Relaxed structures: Fm-3m CdF2(111) on Cmc21 Si2N2O(010)

7 cells of CdF2(111) on 2 of Si2N2O(010), with [12-3] along [001]; the film is strained by +1.8% and −3.6% in the plane and +1.4% along its normal. The learned potential PET-MAD placed the film on the substrate, for up to three pairs of terminations. DFT then relaxed up to 6 Å on each side of the interface, with the rest of the substrate held and the rest of the film rigid, and the same atoms of each slab alone.

The interface (42 Cd, 84 F, 56 N, 28 O and 56 Si atoms), relaxed in r2SCAN+rVV10:
266
Lattice="-9.6977 0 0 -4.8488 -8.8743 0 0 0 50.4" pbc="T T F"
N -11.4 -6.299 6.741
N -6.551 -6.299 6.741
O -9.278 -4.438 6.726
O -4.429 -4.438 6.726
N -6.549 -2.571 6.737
N -1.7 -2.571 6.737
Si -9.896 -5.891 7.097
Si -5.048 -5.891 7.097
Si -9.896 -2.983 7.096
Si -5.047 -2.983 7.096
O -7.172 0.001 7.634
O -2.323 0.001 7.634
Si -12.106 -7.269 7.905
Si -7.257 -7.269 7.905
Si -7.256 -1.605 7.903
Si -2.407 -1.605 7.903
N -8.926 -6.816 8.121
N -4.077 -6.816 8.121
N -8.926 -2.057 8.119
N -4.077 -2.057 8.119
N -11.377 -6.979 9.488
N -6.528 -6.979 9.488
N -6.528 -1.897 9.488
N -1.679 -1.897 9.488
Si -9.7 -7.303 9.617
Si -4.851 -7.303 9.617
Si -9.699 -1.571 9.614
Si -4.85 -1.571 9.614
O -9.392 0 9.858
O -4.543 0 9.858
O -11.881 -4.438 10.359
O -7.032 -4.438 10.359
Si -12.12 -6.017 10.702
Si -7.271 -6.017 10.702
Si -7.271 -2.859 10.702
Si -2.422 -2.859 10.702
N -8.947 -6.378 10.859
N -4.098 -6.378 10.859
N -8.947 -2.494 10.859
N -4.098 -2.494 10.859
N -11.373 -6.367 12.219
N -6.524 -6.367 12.219
N -6.524 -2.507 12.219
N -1.675 -2.507 12.219
Si -9.699 -6.005 12.367
Si -4.85 -6.005 12.367
Si -9.699 -2.869 12.367
Si -4.85 -2.869 12.367
O -9.443 -4.437 12.707
O -4.594 -4.437 12.707
O -7.019 0 13.111
O -2.17 0 13.111
Si -12.123 -7.306 13.451
Si -7.274 -7.306 13.451
Si -7.274 -1.568 13.451
Si -2.425 -1.568 13.451
N -8.948 -6.944 13.599
N -4.1 -6.944 13.599
N -8.948 -1.93 13.599
N -4.1 -1.93 13.599
N -11.373 -6.944 14.964
N -6.524 -6.944 14.964
N -6.524 -1.93 14.964
N -1.675 -1.93 14.964
Si -9.699 -7.306 15.112
Si -4.85 -7.306 15.112
Si -9.699 -1.568 15.112
Si -4.85 -1.568 15.112
O -9.443 0 15.452
O -4.594 0 15.452
O -11.867 -4.437 15.856
O -7.019 -4.437 15.856
Si -12.123 -6.005 16.196
Si -7.274 -6.005 16.196
Si -7.274 -2.869 16.196
Si -2.425 -2.869 16.196
N -8.948 -6.367 16.344
N -4.1 -6.367 16.344
N -8.949 -2.507 16.344
N -4.1 -2.507 16.344
N -11.373 -6.367 17.709
N -6.524 -6.367 17.709
N -6.524 -2.507 17.709
N -1.675 -2.507 17.709
Si -9.699 -6.005 17.856
Si -4.85 -6.005 17.856
Si -9.699 -2.869 17.856
Si -4.85 -2.869 17.856
O -9.443 -4.437 18.197
O -4.594 -4.437 18.197
O -7.019 0 18.6
O -2.17 0 18.6
Si -12.123 -7.306 18.941
Si -7.274 -7.306 18.941
Si -7.274 -1.568 18.941
Si -2.425 -1.568 18.941
N -8.948 -6.944 19.088
N -4.1 -6.944 19.088
N -8.948 -1.93 19.088
N -4.1 -1.93 19.088
N -11.36 -6.926 20.436
N -6.519 -6.948 20.456
N -6.53 -1.945 20.454
N -1.676 -1.936 20.452
Si -9.69 -7.316 20.611
Si -4.841 -7.289 20.61
Si -9.697 -1.56 20.606
Si -4.854 -1.589 20.606
O -14.288 -8.864 20.947
O -4.605 -0.018 20.949
O -7.04 -4.452 21.362
O -11.805 -4.433 21.474
Si -12.112 -6.018 21.689
Si -7.26 -6.024 21.705
Si -7.292 -2.884 21.684
Si -2.426 -2.856 21.701
N -4.097 -6.322 21.822
N -4.11 -2.556 21.825
N -8.956 -2.489 21.85
N -8.922 -6.418 21.866
N -11.336 -6.552 23.14
N -6.485 -6.405 23.211
N -6.519 -2.511 23.188
N -1.684 -2.345 23.194
Si -4.779 -6.072 23.422
Si -9.703 -6.047 23.381
Si -4.838 -2.866 23.38
Si -9.722 -2.838 23.383
O -9.641 -4.442 23.596
O -4.636 -4.45 23.768
Si -12.185 -7.424 24.327
Si -7.364 -1.683 24.404
Si -2.521 -1.476 24.386
Si -7.329 -7.173 24.463
N -4.077 -7.1 24.549
N -4.141 -1.816 24.535
O -6.874 -0.129 24.527
N -8.956 -2.023 24.639
O -6.974 -8.77 24.652
N -8.932 -6.811 24.694
F -11.393 -6.851 25.681
F -6.681 -2.336 25.825
F -1.876 -1.969 25.822
F -6.615 -6.614 25.861
Cd -4.969 -0.779 26.264
F -10.306 -4.215 26.378
F -3.834 -5.126 26.509
Cd -9.382 -6.185 26.816
Cd -9.004 -2.5 26.814
Cd -5.78 -4.615 27.118
Cd -6.341 -8.693 27.192
Cd -12.993 -7.238 27.186
F -9.109 -0.313 27.232
Cd -2.474 -3.691 27.339
F -7.871 -4.462 27.443
F -8.464 -8.295 27.468
F -11.296 -8.788 27.577
F -4.525 -2.784 27.67
F -5.383 -6.776 28.021
F -11.417 -5.797 28.052
F -1.24 -1.956 28.104
F -8.488 -2.365 29.141
F -9.127 -6.163 29.205
F -5.829 -4.648 29.389
F -6.55 -8.631 29.484
F -12.842 -7.469 29.482
F -2.467 -3.665 29.584
F -5.095 -1.014 29.586
Cd -7.911 -4.423 30.146
Cd -7.195 -0.63 30.067
Cd -8.616 -8.213 30.189
Cd -5.168 -6.963 30.282
Cd -11.372 -5.75 30.255
Cd -4.49 -3.054 30.269
Cd -10.634 -1.92 30.276
F -10.675 -7.751 31
F -7.24 -6.486 31.008
F -3.814 -5.304 31.037
F -9.953 -4.027 30.95
F -6.629 -2.709 31.023
F -9.264 -0.291 30.995
F -3.014 -1.454 31.052
F -8.551 -8.264 32.56
F -5.088 -6.997 32.56
F -11.322 -5.729 32.56
F -7.858 -4.461 32.56
F -4.395 -3.193 32.56
F -10.629 -1.925 32.56
F -7.166 -0.658 32.56
Cd -10.643 -7.834 33.356
Cd -7.179 -6.567 33.356
Cd -3.716 -5.299 33.356
Cd -9.95 -4.031 33.356
Cd -6.487 -2.763 33.356
Cd -3.023 -1.496 33.356
Cd -9.257 -0.228 33.356
F -6.499 -8.673 34.153
F -12.733 -7.405 34.153
F -9.27 -6.137 34.153
F -5.806 -4.87 34.153
F -2.343 -3.602 34.153
F -8.577 -2.334 34.153
F -5.114 -1.066 34.153
F -10.629 -7.842 35.709
F -7.166 -6.574 35.709
F -3.702 -5.306 35.709
F -9.937 -4.038 35.709
F -6.473 -2.771 35.709
F -3.01 -1.503 35.709
F -9.244 -0.235 35.709
Cd -6.487 -8.68 36.506
Cd -12.721 -7.412 36.506
Cd -9.257 -6.144 36.506
Cd -5.794 -4.876 36.506
Cd -2.33 -3.608 36.506
Cd -8.565 -2.341 36.506
Cd -5.101 -1.073 36.506
F -8.577 -8.25 37.302
F -5.114 -6.982 37.302
F -11.348 -5.715 37.302
F -7.885 -4.447 37.302
F -4.421 -3.179 37.302
F -10.655 -1.911 37.302
F -7.192 -0.644 37.302
F -6.441 -8.707 38.843
F -12.675 -7.439 38.843
F -9.212 -6.171 38.843
F -5.749 -4.904 38.843
F -2.285 -3.636 38.843
F -8.519 -2.368 38.843
F -5.056 -1.1 38.843
Cd -8.525 -8.284 39.64
Cd -5.062 -7.016 39.64
Cd -11.296 -5.748 39.64
Cd -7.832 -4.48 39.64
Cd -4.369 -3.213 39.64
Cd -10.603 -1.945 39.64
Cd -7.14 -0.677 39.64
F -10.611 -7.858 40.422
F -7.148 -6.591 40.422
F -3.685 -5.323 40.422
F -9.919 -4.055 40.422
F -6.455 -2.787 40.422
F -2.992 -1.52 40.422
F -9.226 -0.252 40.422
F -8.475 -8.312 41.966
F -5.012 -7.044 41.966
F -11.246 -5.776 41.966
F -7.783 -4.509 41.966
F -4.319 -3.241 41.966
F -10.553 -1.973 41.966
F -7.09 -0.705 41.966
Cd -10.556 -7.888 42.779
Cd -7.092 -6.62 42.779
Cd -3.629 -5.353 42.779
Cd -9.863 -4.085 42.779
Cd -6.4 -2.817 42.779
Cd -2.936 -1.549 42.779
Cd -9.17 -0.281 42.779
F -6.388 -8.749 43.588
F -12.622 -7.481 43.588
F -9.159 -6.214 43.588
F -5.695 -4.946 43.588
F -2.232 -3.678 43.588
F -8.466 -2.41 43.588
F -5.002 -1.143 43.588

The strained slab of Fm-3m CdF2(111) alone (42 Cd and 84 F atoms), relaxed in r2SCAN+rVV10:
126
Lattice="-9.6977 0 0 -4.8488 -8.8743 0 0 0 30.72" pbc="T T F"
F -10.746 -7.78 6.713
F -7.283 -6.511 6.713
F -3.82 -5.243 6.715
F -10.053 -3.976 6.714
F -6.59 -2.708 6.713
F -3.126 -1.44 6.713
F -9.361 -0.172 6.713
Cd -6.578 -8.64 7.519
Cd -12.812 -7.373 7.519
Cd -9.349 -6.106 7.519
Cd -5.886 -4.837 7.519
Cd -2.421 -3.57 7.519
Cd -8.656 -2.302 7.519
Cd -5.192 -1.035 7.52
F -8.662 -8.214 8.31
F -5.198 -6.945 8.31
F -11.434 -5.678 8.311
F -7.971 -4.411 8.31
F -4.506 -3.144 8.311
F -1.043 -1.875 8.31
F -7.277 -0.607 8.31
F -6.528 -8.671 9.86
F -12.762 -7.403 9.859
F -9.299 -6.135 9.859
F -5.835 -4.868 9.86
F -2.372 -3.6 9.859
F -8.607 -2.333 9.86
F -5.143 -1.064 9.86
Cd -8.614 -8.245 10.653
Cd -5.151 -6.978 10.653
Cd -11.385 -5.71 10.653
Cd -7.921 -4.442 10.653
Cd -4.458 -3.175 10.653
Cd -10.693 -1.907 10.653
Cd -7.229 -0.639 10.653
F -10.7 -7.82 11.445
F -7.236 -6.552 11.445
F -3.773 -5.285 11.445
F -10.007 -4.017 11.445
F -6.544 -2.749 11.445
F -3.081 -1.481 11.445
F -9.315 -0.214 11.445
F -8.563 -8.279 12.989
F -5.099 -7.011 12.989
F -11.334 -5.744 12.989
F -7.87 -4.476 12.989
F -4.407 -3.208 12.989
F -10.641 -1.941 12.989
F -7.178 -0.673 12.989
Cd -10.655 -7.849 13.786
Cd -7.191 -6.582 13.786
Cd -3.728 -5.314 13.786
Cd -9.962 -4.046 13.786
Cd -6.498 -2.778 13.786
Cd -3.035 -1.511 13.786
Cd -9.269 -0.243 13.786
F -6.511 -8.688 14.582
F -12.745 -7.42 14.582
F -9.282 -6.152 14.582
F -5.818 -4.885 14.582
F -2.355 -3.617 14.582
F -8.589 -2.349 14.582
F -5.126 -1.081 14.582
F -10.641 -7.857 16.139
F -7.178 -6.589 16.139
F -3.714 -5.321 16.139
F -9.948 -4.053 16.139
F -6.485 -2.786 16.139
F -3.021 -1.518 16.139
F -9.256 -0.25 16.139
Cd -6.498 -8.694 16.935
Cd -12.733 -7.427 16.935
Cd -9.269 -6.159 16.935
Cd -5.806 -4.891 16.935
Cd -2.342 -3.623 16.935
Cd -8.576 -2.356 16.935
Cd -5.113 -1.088 16.935
F -8.589 -8.265 17.732
F -5.126 -6.997 17.732
F -11.36 -5.73 17.732
F -7.896 -4.462 17.732
F -4.433 -3.194 17.732
F -10.667 -1.926 17.732
F -7.204 -0.659 17.732
F -6.453 -8.722 19.272
F -12.687 -7.454 19.272
F -9.224 -6.186 19.272
F -5.76 -4.919 19.272
F -2.297 -3.651 19.272
F -8.531 -2.383 19.272
F -5.068 -1.115 19.272
Cd -8.537 -8.299 20.07
Cd -5.074 -7.031 20.07
Cd -11.308 -5.763 20.07
Cd -7.844 -4.495 20.07
Cd -4.381 -3.228 20.07
Cd -10.615 -1.96 20.07
Cd -7.152 -0.692 20.07
F -10.623 -7.873 20.851
F -7.16 -6.606 20.851
F -3.696 -5.338 20.851
F -9.931 -4.07 20.851
F -6.467 -2.802 20.851
F -3.004 -1.534 20.851
F -9.238 -0.267 20.851
F -8.487 -8.327 22.395
F -5.024 -7.059 22.395
F -11.258 -5.791 22.395
F -7.795 -4.524 22.395
F -4.331 -3.256 22.395
F -10.565 -1.988 22.395
F -7.102 -0.72 22.395
Cd -10.568 -7.903 23.209
Cd -7.104 -6.635 23.209
Cd -3.641 -5.367 23.209
Cd -9.875 -4.1 23.209
Cd -6.411 -2.832 23.209
Cd -2.948 -1.564 23.209
Cd -9.182 -0.296 23.209
F -6.4 -8.764 24.017
F -12.634 -7.496 24.017
F -9.17 -6.229 24.017
F -5.707 -4.961 24.017
F -2.244 -3.693 24.017
F -8.478 -2.425 24.017
F -5.014 -1.158 24.017

The interface (42 Cd, 84 F, 56 N, 28 O and 56 Si atoms), relaxed in r2SCAN+rVV10:
266
Lattice="-9.6977 0 0 -4.8488 -8.8743 0 0 0 51.2" pbc="T T F"
O -11.606 -8.872 6.81
O -6.757 -8.872 6.81
N -8.96 -7.148 7.353
N -4.111 -7.148 7.353
N -8.959 -1.725 7.354
N -4.11 -1.725 7.354
Si -12.264 -7.533 7.483
Si -7.415 -7.533 7.483
Si -7.413 -1.339 7.48
Si -2.564 -1.339 7.48
N -11.347 -6.918 8.727
N -6.498 -6.918 8.727
N -6.497 -1.954 8.725
N -1.649 -1.954 8.725
Si -9.667 -7.328 8.861
Si -4.818 -7.328 8.861
Si -9.666 -1.543 8.861
Si -4.817 -1.543 8.861
O -14.429 -8.873 9.421
O -9.58 -8.873 9.421
O -11.83 -4.436 9.614
O -6.981 -4.436 9.614
Si -12.13 -5.982 9.967
Si -7.281 -5.982 9.967
Si -7.281 -2.89 9.968
Si -2.433 -2.89 9.968
N -8.947 -6.341 10.095
N -4.098 -6.341 10.095
N -8.948 -2.53 10.095
N -4.099 -2.53 10.095
N -11.372 -6.362 11.465
N -6.524 -6.362 11.465
N -6.523 -2.512 11.464
N -1.674 -2.512 11.464
Si -9.698 -6.002 11.609
Si -4.849 -6.002 11.609
Si -9.698 -2.872 11.61
Si -4.849 -2.872 11.61
O -9.451 -4.437 11.966
O -4.603 -4.437 11.966
O -7.019 0 12.35
O -2.17 0 12.35
Si -12.123 -7.306 12.691
Si -7.274 -7.306 12.691
Si -7.274 -1.568 12.691
Si -2.425 -1.568 12.691
N -8.948 -6.944 12.838
N -4.1 -6.944 12.838
N -8.948 -1.93 12.838
N -4.1 -1.93 12.838
N -11.373 -6.944 14.203
N -6.524 -6.944 14.203
N -6.524 -1.93 14.203
N -1.675 -1.93 14.203
Si -9.699 -7.306 14.351
Si -4.85 -7.306 14.351
Si -9.699 -1.568 14.351
Si -4.85 -1.568 14.351
O -9.443 0 14.691
O -4.594 0 14.691
O -11.867 -4.437 15.095
O -7.019 -4.437 15.095
Si -12.123 -6.005 15.435
Si -7.274 -6.005 15.435
Si -7.274 -2.869 15.435
Si -2.425 -2.869 15.435
N -8.948 -6.367 15.583
N -4.1 -6.367 15.583
N -8.949 -2.507 15.583
N -4.1 -2.507 15.583
N -11.373 -6.367 16.948
N -6.524 -6.367 16.948
N -6.524 -2.507 16.948
N -1.675 -2.507 16.948
Si -9.699 -6.005 17.095
Si -4.85 -6.005 17.095
Si -9.699 -2.869 17.095
Si -4.85 -2.869 17.095
O -9.443 -4.437 17.436
O -4.594 -4.437 17.436
O -7.019 0 17.839
O -2.17 0 17.839
Si -12.123 -7.306 18.18
Si -7.274 -7.306 18.18
Si -7.274 -1.568 18.18
Si -2.425 -1.568 18.18
N -8.948 -6.944 18.327
N -4.1 -6.944 18.327
N -8.948 -1.93 18.327
N -4.1 -1.93 18.327
N -11.373 -6.944 19.692
N -6.524 -6.944 19.692
N -6.524 -1.93 19.692
N -1.675 -1.93 19.692
Si -9.699 -7.306 19.84
Si -4.85 -7.306 19.84
Si -9.699 -1.568 19.84
Si -4.85 -1.568 19.84
O -9.443 -0.001 20.185
O -4.591 -0.001 20.19
O -11.846 -4.444 20.612
O -7.006 -4.439 20.56
Si -12.117 -6.016 20.942
Si -7.269 -5.999 20.93
Si -7.271 -2.878 20.922
Si -2.42 -2.874 20.928
N -8.95 -6.342 21.05
N -4.098 -6.364 21.069
N -8.948 -2.518 21.063
N -4.1 -2.526 21.057
N -11.379 -6.383 22.463
N -6.517 -6.316 22.466
N -6.525 -2.559 22.451
N -1.675 -2.497 22.451
Si -9.711 -5.994 22.553
Si -4.838 -5.995 22.576
Si -9.707 -2.879 22.563
Si -4.848 -2.898 22.559
O -9.444 -4.435 22.925
O -4.536 -4.442 22.943
O -7.152 -0.047 23.148
O -7.1 -8.823 23.159
Si -2.42 -1.492 23.645
Si -12.106 -7.38 23.706
Si -7.251 -7.286 23.702
N -8.93 -6.938 23.747
Si -7.262 -1.583 23.681
N -4.095 -6.936 23.819
N -8.953 -1.939 23.798
N -4.082 -1.943 23.774
Si -9.763 -7.42 25.116
N -11.379 -7.257 25.213
Si -4.901 -7.304 25.245
N -6.51 -1.832 25.192
N -1.698 -1.647 25.189
Si -4.898 -1.512 25.174
Si -9.762 -1.438 25.172
N -6.544 -7.096 25.266
O -4.352 -0.03 25.64
O -14.093 -8.825 25.759
F -9.12 -6.474 26.302
F -9.179 -2.292 26.429
F -4.336 -6.432 26.525
F -4.298 -2.381 26.496
Cd -2.473 -0.763 27.029
F -11.226 -5.116 27.13
F -7.847 -4.361 27.117
Cd -6.684 -2.558 27.297
Cd -7.085 -6.394 27.466
Cd -3.434 -4.581 27.812
Cd -10.582 -7.237 27.879
Cd -13.474 -8.743 27.952
Cd -9.789 -3.766 28.043
F -6.484 -0.418 28.016
F -8.502 -8.228 28.188
F -5.501 -4.359 28.209
F -5.909 -8.302 28.256
F -2.109 -2.75 28.319
F -12.662 -6.797 28.691
F -8.499 -2.001 28.722
F -9.183 -5.743 28.818
F -6.81 -6.178 29.874
F -6.16 -2.356 30.006
F -3.433 -4.66 30.078
F -13.817 -8.675 30.21
F -10.466 -7.545 30.183
F -2.813 -1.023 30.198
F -9.792 -3.614 30.295
Cd -6.255 -8.234 30.81
Cd -5.559 -4.438 30.796
Cd -4.864 -0.67 30.909
Cd -12.487 -6.965 30.985
Cd -8.993 -5.775 30.979
Cd -2.122 -3.043 30.964
Cd -8.263 -1.944 30.965
F -8.291 -7.783 31.716
F -4.883 -6.502 31.668
F -11.128 -5.322 31.729
F -7.595 -4.07 31.671
F -10.378 -1.432 31.729
F -4.225 -2.753 31.751
F -6.932 -0.276 31.759
F -6.189 -8.281 33.265
F -12.423 -7.014 33.265
F -8.959 -5.746 33.265
F -5.496 -4.478 33.265
F -2.032 -3.21 33.265
F -8.267 -1.943 33.265
F -4.803 -0.675 33.265
Cd -8.28 -7.851 34.062
Cd -4.817 -6.584 34.062
Cd -11.051 -5.316 34.062
Cd -7.587 -4.048 34.062
Cd -4.124 -2.78 34.062
Cd -10.358 -1.513 34.062
Cd -6.895 -0.245 34.062
F -13.834 -8.69 34.858
F -10.371 -7.422 34.858
F -6.907 -6.154 34.858
F -3.444 -4.887 34.858
F -9.678 -3.619 34.858
F -6.215 -2.351 34.858
F -2.751 -1.083 34.858
F -8.267 -7.859 36.415
F -4.803 -6.591 36.415
F -11.037 -5.323 36.415
F -7.574 -4.056 36.415
F -4.111 -2.788 36.415
F -10.345 -1.52 36.415
F -6.881 -0.252 36.415
Cd -13.822 -8.697 37.211
Cd -10.358 -7.429 37.211
Cd -6.895 -6.161 37.211
Cd -3.431 -4.893 37.211
Cd -9.665 -3.626 37.211
Cd -6.202 -2.358 37.211
Cd -2.739 -1.09 37.211
F -6.215 -8.267 38.008
F -12.449 -7 38.008
F -8.985 -5.732 38.008
F -5.522 -4.464 38.008
F -2.058 -3.196 38.008
F -8.293 -1.929 38.008
F -4.829 -0.661 38.008
F -13.776 -8.724 39.548
F -10.313 -7.456 39.548
F -6.849 -6.188 39.548
F -3.386 -4.921 39.548
F -9.62 -3.653 39.548
F -6.157 -2.385 39.548
F -2.693 -1.117 39.548
Cd -6.163 -8.301 40.346
Cd -12.397 -7.033 40.346
Cd -8.933 -5.765 40.346
Cd -5.47 -4.497 40.346
Cd -2.006 -3.23 40.346
Cd -8.241 -1.962 40.346
Cd -4.777 -0.694 40.346
F -8.249 -7.875 41.127
F -4.785 -6.608 41.127
F -11.02 -5.34 41.127
F -7.556 -4.072 41.127
F -4.093 -2.804 41.127
F -10.327 -1.537 41.127
F -6.863 -0.269 41.127
F -6.113 -8.329 42.671
F -12.347 -7.061 42.671
F -8.883 -5.793 42.671
F -5.42 -4.526 42.671
F -1.957 -3.258 42.671
F -8.191 -1.99 42.671
F -4.727 -0.723 42.671
Cd -8.193 -7.905 43.484
Cd -4.73 -6.637 43.484
Cd -10.964 -5.37 43.484
Cd -7.5 -4.102 43.484
Cd -4.037 -2.834 43.484
Cd -10.271 -1.566 43.484
Cd -6.808 -0.298 43.484
F -13.723 -8.766 44.293
F -10.259 -7.498 44.293
F -6.796 -6.231 44.293
F -3.332 -4.963 44.293
F -9.567 -3.695 44.293
F -6.103 -2.427 44.293
F -2.64 -1.16 44.293
